Relaxed structures: P63/mmc SrAgP(10-12) on P42/mnm TiO2(101)

1 cell of SrAgP(10-12) on 2 of TiO2(101), with [1-210] along [010]; the film is strained by +4.4% and −2.8% in the plane and −0.4% along its normal. The learned potential PET-MAD placed the film on the substrate, for up to three pairs of terminations. DFT then relaxed up to 6 Å on each side of the interface, with the rest of the substrate held and the rest of the film rigid, and the same atoms of each slab alone.

The interface (16 Ag, 64 O, 16 P, 16 Sr and 32 Ti atoms), relaxed in r2SCAN+rVV10:
144
Lattice="4.5875 0 0 0 10.9163 0 0 0 53.76" pbc="T T F"
O 0.961 1.795 6.524
O 1.33 4.523 6.525
O 0.961 7.253 6.524
O 1.33 9.981 6.525
Ti 0.228 0.342 7.329
Ti 2.066 3.07 7.329
Ti 0.228 5.8 7.329
Ti 2.066 8.528 7.329
O 3.197 1.435 7.969
O 3.683 4.165 7.97
O 3.197 6.893 7.969
O 3.683 9.623 7.97
O 0.923 0.213 9.002
O 1.37 2.943 9.002
O 0.923 5.671 9.002
O 1.37 8.401 9.002
Ti 2.401 1.361 9.682
Ti 4.48 4.089 9.68
Ti 2.401 6.819 9.682
Ti 4.48 9.547 9.68
O 3.674 2.569 10.471
O 3.206 5.298 10.471
O 3.674 8.027 10.471
O 3.206 10.756 10.471
O 1.404 1.347 11.439
O 0.891 4.076 11.441
O 1.404 6.805 11.439
O 0.891 9.534 11.441
Ti 0 2.554 12.208
Ti 2.294 5.283 12.208
Ti 0 8.012 12.208
Ti 2.294 10.741 12.208
O 3.689 0.998 12.964
O 3.192 3.727 12.964
O 3.689 6.456 12.964
O 3.192 9.185 12.964
O 0.898 2.507 13.937
O 1.396 5.237 13.937
O 0.898 7.966 13.937
O 1.396 10.695 13.937
Ti 0 0.952 14.693
Ti 2.294 3.681 14.693
Ti 0 6.41 14.693
Ti 2.294 9.139 14.693
O 3.192 2.125 15.45
O 3.689 4.854 15.45
O 3.192 7.583 15.45
O 3.689 10.312 15.45
O 0.898 0.905 16.423
O 1.396 3.634 16.423
O 0.898 6.363 16.423
O 1.396 9.092 16.423
Ti 2.294 2.078 17.179
Ti 0 4.807 17.179
Ti 2.294 7.536 17.179
Ti 0 10.265 17.179
O 3.192 0.522 17.935
O 3.689 3.251 17.935
O 3.192 5.98 17.935
O 3.689 8.71 17.935
O 1.396 2.032 18.908
O 0.898 4.761 18.908
O 1.396 7.49 18.908
O 0.898 10.219 18.908
Ti 2.294 0.476 19.665
Ti 0 3.205 19.665
Ti 2.294 5.934 19.665
Ti 0 8.663 19.665
O 3.18 4.394 20.44
O 3.681 7.112 20.421
O 3.168 9.844 20.443
O 3.702 1.644 20.451
O 1.371 0.446 21.398
O 0.906 3.165 21.411
O 1.367 5.908 21.396
O 0.872 8.625 21.398
Ti 2.163 9.797 22.091
Ti 0.106 1.657 22.166
Ti 2.238 4.449 22.232
Ti 4.557 6.951 22.176
O 3.226 2.801 22.833
O 3.176 8.247 22.812
O 3.62 0.07 22.928
O 3.648 5.513 22.911
O 1.407 4.257 23.947
O 0.856 7.02 23.894
O 1.306 9.726 23.89
O 0.923 1.55 23.953
Ti 2.493 2.642 24.448
Ti 2.345 8.065 24.391
Ti 4.382 10.743 24.546
Ti 4.514 5.434 24.958
O 3.174 6.716 25.315
O 3.6 3.87 25.404
O 3.468 9.371 25.362
O 3.345 1.276 25.451
Ag 2.604 0.03 27.23
Sr 0.164 2.524 27.236
P 0.775 5.723 27.235
Sr 3.319 7.938 27.497
Ag 2.936 4.83 28.024
P 0.468 10.524 28.196
P 3.007 3.182 29.909
Ag 0.787 8.638 29.862
Sr 0.711 5.454 30.334
Sr 2.963 0.044 30.355
Ag 0.706 2.286 30.646
P 3.039 7.836 30.762
Ag 3.004 6.157 32.625
P 0.711 0.675 32.662
Sr 3.005 3.004 33.093
Sr 0.712 8.462 33.095
P 0.71 5.333 33.533
Ag 3.004 10.761 33.563
Ag 0.71 3.648 35.412
P 3.004 9.082 35.449
Sr 0.711 0.495 35.88
Sr 3.005 5.953 35.883
P 3.004 2.824 36.32
Ag 0.71 8.252 36.35
Ag 3.004 1.139 38.2
P 0.711 6.573 38.236
Sr 0.712 3.444 38.67
Sr 3.005 8.902 38.668
P 0.71 0.315 39.107
Ag 3.004 5.743 39.137
P 3.004 4.064 41.023
Ag 0.71 9.546 40.987
Sr 3.005 0.935 41.457
Sr 0.711 6.393 41.455
Ag 0.71 3.234 41.924
P 3.004 8.722 41.895
Ag 3.004 7.017 43.722
P 0.708 1.489 43.802
Sr 3.002 3.848 44.222
Sr 0.708 9.339 44.162
P 0.708 6.239 44.681
Ag 3.003 0.718 44.821
Ag 0.71 4.514 46.62
P 3.002 9.868 46.719
Sr 3 6.692 46.873
Sr 0.711 1.523 47.13
P 3.002 3.577 47.242
Ag 0.707 9.274 47.267

The strained slab of P63/mmc SrAgP(10-12) alone (16 Ag, 16 P and 16 Sr atoms), relaxed in r2SCAN+rVV10:
48
Lattice="4.5875 0 0 0 10.9163 0 0 0 33.6" pbc="T T F"
P 0.731 5.711 6.827
Ag 3.024 10.881 6.751
Sr 3.025 7.73 6.906
Sr 0.731 2.59 7.197
P 0.73 10.382 7.383
Ag 3.025 4.764 7.483
Ag 0.732 8.567 9.233
P 3.026 3.052 9.393
Sr 0.732 5.447 9.85
Sr 3.026 10.872 9.897
Ag 0.732 2.273 10.327
P 3.026 7.818 10.257
Ag 3.026 6.075 12.148
P 0.733 0.593 12.184
Sr 3.027 2.922 12.616
Sr 0.734 8.38 12.618
P 0.732 5.251 13.055
Ag 3.026 10.679 13.085
Ag 0.732 3.566 14.935
P 3.026 9.001 14.971
Sr 0.733 0.413 15.403
Sr 3.027 5.871 15.405
P 3.026 2.742 15.842
Ag 0.733 8.17 15.872
Ag 3.026 1.057 17.722
P 0.733 6.492 17.759
Sr 0.734 3.362 18.192
Sr 3.027 8.821 18.19
P 0.732 0.233 18.63
Ag 3.026 5.661 18.66
P 3.026 3.983 20.546
Ag 0.732 9.464 20.509
Sr 3.027 0.853 20.98
Sr 0.733 6.312 20.977
Ag 0.733 3.152 21.447
P 3.026 8.641 21.417
Ag 3.026 6.935 23.245
P 0.73 1.407 23.325
Sr 3.025 3.766 23.745
Sr 0.73 9.257 23.684
P 0.73 6.157 24.203
Ag 3.025 0.636 24.343
Ag 0.732 4.432 26.142
P 3.024 9.786 26.242
Sr 3.022 6.611 26.395
Sr 0.733 1.441 26.652
P 3.024 3.495 26.764
Ag 0.729 9.192 26.789
